Relaxed structures from a DFT study of the reaction AsH3(g) → AsH2* + H* (dissociative adsorption) at the two atoms of one dimer (bare As and bare As) on clean GaAs(001)-β2(2×4)

They can include metastable forms and reference structures, such as a clean host or a free molecule. Learned potentials proposed many of the starting structures, and made any amorphous part.

A slab (As57Ga44H27), relaxed in r2SCAN+rVV10 with the first 56 atoms held:
128
Lattice="15.9741 0 0 0 15.9741 0 0 0 27.5" pbc="T T F"
H 0.833 0 6
H 3.16 0 6
H 7.154 0 6
H 8.82 0 6
H 11.147 0 6
H 15.141 0 6
H 3.16 3.994 6
H 4.827 3.994 6
H 7.154 3.994 6
H 11.147 3.994 6
H 12.814 3.994 6
H 15.141 3.994 6
H 0.833 7.987 6
H 3.16 7.987 6
H 7.154 7.987 6
H 8.82 7.987 6
H 11.147 7.987 6
H 15.141 7.987 6
H 3.16 11.981 6
H 4.827 11.981 6
H 7.154 11.981 6
H 11.147 11.981 6
H 12.814 11.981 6
H 15.141 11.981 6
As 1.997 0 6.994
As 5.99 0 6.994
As 9.984 0 6.994
As 13.977 0 6.994
As 1.997 3.994 6.994
As 5.99 3.994 6.994
As 9.984 3.994 6.994
As 13.977 3.994 6.994
As 1.997 7.987 6.994
As 5.99 7.987 6.994
As 9.984 7.987 6.994
As 13.977 7.987 6.994
As 1.997 11.981 6.994
As 5.99 11.981 6.994
As 9.984 11.981 6.994
As 13.977 11.981 6.994
Ga 1.997 1.997 8.406
Ga 5.99 1.997 8.406
Ga 9.984 1.997 8.406
Ga 13.977 1.997 8.406
Ga 1.997 5.99 8.406
Ga 5.99 5.99 8.406
Ga 9.984 5.99 8.406
Ga 13.977 5.99 8.406
Ga 1.997 9.984 8.406
Ga 5.99 9.984 8.406
Ga 9.984 9.984 8.406
Ga 13.977 9.984 8.406
Ga 1.997 13.977 8.406
Ga 5.99 13.977 8.406
Ga 9.984 13.977 8.406
Ga 13.977 13.977 8.406
As 4.014 2.009 9.809
As 11.973 1.961 9.76
As 0.047 2.077 9.76
As 8.003 2.079 9.804
As 8.003 5.907 9.803
As 4.015 5.981 9.813
As 4.015 9.992 9.81
As 11.973 9.955 9.758
As 0.046 10.062 9.761
As 8.003 10.059 9.803
As 8.004 13.895 9.806
As 4.015 13.966 9.811
As 12.046 5.991 9.907
As 15.956 5.952 9.898
As 15.955 13.938 9.9
As 12.048 13.978 9.906
Ga 8.054 0.001 11.069
Ga 8.052 7.981 11.073
Ga 4.079 0.001 11.156
Ga 12.331 0.073 11.232
Ga 15.789 0.105 11.163
Ga 4.083 7.987 11.163
Ga 12.307 8.068 11.232
Ga 15.793 8.089 11.163
Ga 12.178 3.882 11.276
Ga 4.108 3.994 11.291
Ga 8.047 3.994 11.349
Ga 12.198 11.876 11.275
Ga 4.104 11.978 11.288
Ga 8.05 11.975 11.345
Ga 15.929 3.922 11.351
Ga 15.922 11.906 11.354
As 10.129 7.992 12.406
As 10.147 15.972 12.42
As 1.952 0.013 12.452
As 6.089 -0.001 12.467
As 1.952 7.999 12.457
As 6.092 7.982 12.474
As 14.078 0.735 12.819
As 14.035 3.273 12.802
As 2.096 3.992 12.766
As 6.067 3.997 12.849
As 10.072 3.981 12.755
As 14.072 8.719 12.808
As 14.034 11.257 12.818
As 2.094 11.976 12.764
As 6.066 11.976 12.846
As 10.082 11.969 12.773
Ga 9.475 1.847 13.805
Ga 2.687 1.852 13.821
Ga 2.683 6.142 13.806
Ga 2.69 9.84 13.824
Ga 9.458 9.832 13.81
Ga 2.675 14.128 13.802
Ga 9.469 14.118 13.799
Ga 9.698 6.146 13.924
Ga 6.084 1.796 14.1
Ga 6.104 6.193 14.119
Ga 6.089 9.776 14.109
Ga 6.081 14.176 14.099
H 13.283 5.832 14.544
As 11.985 6.147 15.233
As 4.14 1.248 15.609
As 8.034 1.251 15.609
As 4.132 6.727 15.599
As 8.042 6.707 15.606
As 4.14 9.236 15.613
As 8.039 9.218 15.625
As 4.129 14.715 15.597
As 8.032 14.714 15.607
H 12.414 7.366 15.998
H 12.088 5.144 16.349

A slab (As57Ga44H27), relaxed in r2SCAN+rVV10 with the first 56 atoms held:
128
Lattice="15.9741 0 0 0 15.9741 0 0 0 27.5" pbc="T T F"
H 0.833 0 6
H 3.16 0 6
H 7.154 0 6
H 8.82 0 6
H 11.147 0 6
H 15.141 0 6
H 3.16 3.994 6
H 4.827 3.994 6
H 7.154 3.994 6
H 11.147 3.994 6
H 12.814 3.994 6
H 15.141 3.994 6
H 0.833 7.987 6
H 3.16 7.987 6
H 7.154 7.987 6
H 8.82 7.987 6
H 11.147 7.987 6
H 15.141 7.987 6
H 3.16 11.981 6
H 4.827 11.981 6
H 7.154 11.981 6
H 11.147 11.981 6
H 12.814 11.981 6
H 15.141 11.981 6
As 1.997 0 6.994
As 5.99 0 6.994
As 9.984 0 6.994
As 13.977 0 6.994
As 1.997 3.994 6.994
As 5.99 3.994 6.994
As 9.984 3.994 6.994
As 13.977 3.994 6.994
As 1.997 7.987 6.994
As 5.99 7.987 6.994
As 9.984 7.987 6.994
As 13.977 7.987 6.994
As 1.997 11.981 6.994
As 5.99 11.981 6.994
As 9.984 11.981 6.994
As 13.977 11.981 6.994
Ga 1.997 1.997 8.406
Ga 5.99 1.997 8.406
Ga 9.984 1.997 8.406
Ga 13.977 1.997 8.406
Ga 1.997 5.99 8.406
Ga 5.99 5.99 8.406
Ga 9.984 5.99 8.406
Ga 13.977 5.99 8.406
Ga 1.997 9.984 8.406
Ga 5.99 9.984 8.406
Ga 9.984 9.984 8.406
Ga 13.977 9.984 8.406
Ga 1.997 13.977 8.406
Ga 5.99 13.977 8.406
Ga 9.984 13.977 8.406
Ga 13.977 13.977 8.406
As 4.014 2.005 9.808
As 11.972 1.965 9.761
As 0.047 2.074 9.759
As 8.004 2.08 9.805
As 8.006 5.923 9.812
As 4.015 5.976 9.809
As 11.971 9.949 9.766
As 4.014 9.992 9.809
As 0.047 10.065 9.757
As 8.005 10.065 9.806
As 8.004 13.892 9.809
As 4.014 13.965 9.81
As 15.957 5.945 9.893
As 12.046 5.99 9.904
As 15.955 13.94 9.898
As 12.047 13.979 9.906
Ga 8.052 -0.001 11.069
Ga 8.066 8 11.094
Ga 15.803 8.085 11.144
Ga 12.329 0.076 11.231
Ga 15.786 0.105 11.163
Ga 4.084 7.983 11.155
Ga 12.308 8.053 11.238
Ga 4.077 15.972 11.157
Ga 12.198 3.89 11.274
Ga 4.103 3.99 11.286
Ga 8.05 3.998 11.346
Ga 12.178 11.88 11.28
Ga 15.932 11.909 11.348
Ga 4.105 11.978 11.287
Ga 15.921 3.917 11.351
Ga 8.049 11.973 11.356
As 10.145 0.015 12.419
As 1.953 7.994 12.445
As 10.145 8.009 12.448
As 1.95 0.009 12.451
As 6.086 7.985 12.471
As 6.087 15.97 12.467
As 14.076 0.736 12.817
As 14.035 3.274 12.814
As 2.091 3.985 12.76
As 6.062 3.989 12.845
As 10.08 3.99 12.778
As 14.09 8.712 12.789
As 14.038 11.25 12.797
As 2.093 11.974 12.762
As 6.06 11.969 12.848
As 10.073 11.97 12.771
Ga 2.682 1.848 13.82
Ga 9.457 1.853 13.816
Ga 2.667 6.135 13.799
Ga 9.459 6.139 13.805
Ga 2.671 9.833 13.821
Ga 2.672 14.125 13.802
Ga 9.481 14.124 13.787
Ga 9.663 9.838 13.977
Ga 6.078 1.789 14.104
Ga 6.071 6.188 14.103
Ga 6.064 9.77 14.116
Ga 6.079 14.168 14.095
As 4.132 1.245 15.611
As 8.023 1.241 15.619
As 4.113 6.723 15.599
As 8.019 6.737 15.616
H 12.842 8.837 15.641
As 4.105 9.232 15.614
As 7.977 9.249 15.616
As 11.743 9.861 15.64
As 4.128 14.712 15.596
As 8.036 14.704 15.597
H 12.596 11.084 15.814
H 11.288 9.706 17.066

A slab (As57Ga44H27), relaxed in r2SCAN+rVV10 with the first 56 atoms held:
128
Lattice="15.9741 0 0 0 15.9741 0 0 0 27.5" pbc="T T F"
H 0.833 0 6
H 3.16 0 6
H 7.154 0 6
H 8.82 0 6
H 11.147 0 6
H 15.141 0 6
H 3.16 3.994 6
H 4.827 3.994 6
H 7.154 3.994 6
H 11.147 3.994 6
H 12.814 3.994 6
H 15.141 3.994 6
H 0.833 7.987 6
H 3.16 7.987 6
H 7.154 7.987 6
H 8.82 7.987 6
H 11.147 7.987 6
H 15.141 7.987 6
H 3.16 11.981 6
H 4.827 11.981 6
H 7.154 11.981 6
H 11.147 11.981 6
H 12.814 11.981 6
H 15.141 11.981 6
As 1.997 0 6.994
As 5.99 0 6.994
As 9.984 0 6.994
As 13.977 0 6.994
As 1.997 3.994 6.994
As 5.99 3.994 6.994
As 9.984 3.994 6.994
As 13.977 3.994 6.994
As 1.997 7.987 6.994
As 5.99 7.987 6.994
As 9.984 7.987 6.994
As 13.977 7.987 6.994
As 1.997 11.981 6.994
As 5.99 11.981 6.994
As 9.984 11.981 6.994
As 13.977 11.981 6.994
Ga 1.997 1.997 8.406
Ga 5.99 1.997 8.406
Ga 9.984 1.997 8.406
Ga 13.977 1.997 8.406
Ga 1.997 5.99 8.406
Ga 5.99 5.99 8.406
Ga 9.984 5.99 8.406
Ga 13.977 5.99 8.406
Ga 1.997 9.984 8.406
Ga 5.99 9.984 8.406
Ga 9.984 9.984 8.406
Ga 13.977 9.984 8.406
Ga 1.997 13.977 8.406
Ga 5.99 13.977 8.406
Ga 9.984 13.977 8.406
Ga 13.977 13.977 8.406
As 4.014 2.007 9.809
As 11.971 1.963 9.762
As 0.047 2.079 9.761
As 8.003 2.074 9.802
As 8.003 5.907 9.804
As 4.015 5.979 9.812
As 4.015 9.992 9.81
As 11.972 9.954 9.761
As 0.048 10.063 9.76
As 8.004 10.063 9.802
As 8.005 13.894 9.806
As 4.015 13.965 9.811
As 12.048 5.992 9.911
As 15.954 5.953 9.902
As 15.958 13.94 9.894
As 12.045 13.98 9.902
Ga 8.054 7.985 11.07
Ga 8.054 15.972 11.073
Ga 4.078 -0.001 11.157
Ga 12.328 0.072 11.231
Ga 15.791 0.104 11.158
Ga 4.08 7.986 11.162
Ga 12.324 8.069 11.237
Ga 15.791 8.094 11.167
Ga 12.19 3.884 11.278
Ga 4.102 3.992 11.289
Ga 8.045 3.987 11.344
Ga 12.199 11.882 11.27
Ga 15.926 11.913 11.346
Ga 4.104 11.977 11.288
Ga 8.052 11.976 11.348
Ga 15.924 3.923 11.357
As 10.146 0 12.424
As 10.139 7.992 12.415
As 1.952 0.011 12.451
As 1.953 7.997 12.458
As 6.092 7.981 12.47
As 6.088 15.971 12.468
As 14.08 0.719 12.814
As 14.036 3.251 12.809
As 2.093 3.99 12.768
As 6.063 3.989 12.844
As 10.07 3.975 12.762
As 14.079 8.753 12.811
As 14.039 11.284 12.808
As 2.094 11.975 12.763
As 6.067 11.974 12.846
As 10.084 11.968 12.775
H 12.554 6.005 13.659
Ga 2.683 1.849 13.823
Ga 9.463 1.843 13.816
Ga 2.681 6.139 13.809
Ga 9.534 6.131 13.828
Ga 2.689 9.838 13.825
Ga 9.466 9.829 13.819
Ga 2.673 14.126 13.802
Ga 9.47 14.116 13.803
Ga 6.08 1.791 14.104
Ga 6.096 6.186 14.107
Ga 6.087 9.774 14.107
Ga 6.079 14.173 14.101
As 12.976 6.073 15.115
H 11.966 7.178 15.402
H 11.98 4.988 15.5
As 4.135 1.246 15.612
As 8.025 1.245 15.619
As 4.138 6.727 15.601
As 8.046 6.712 15.613
As 4.143 9.236 15.614
As 8.034 9.222 15.624
As 4.127 14.712 15.598
As 8.028 14.708 15.61
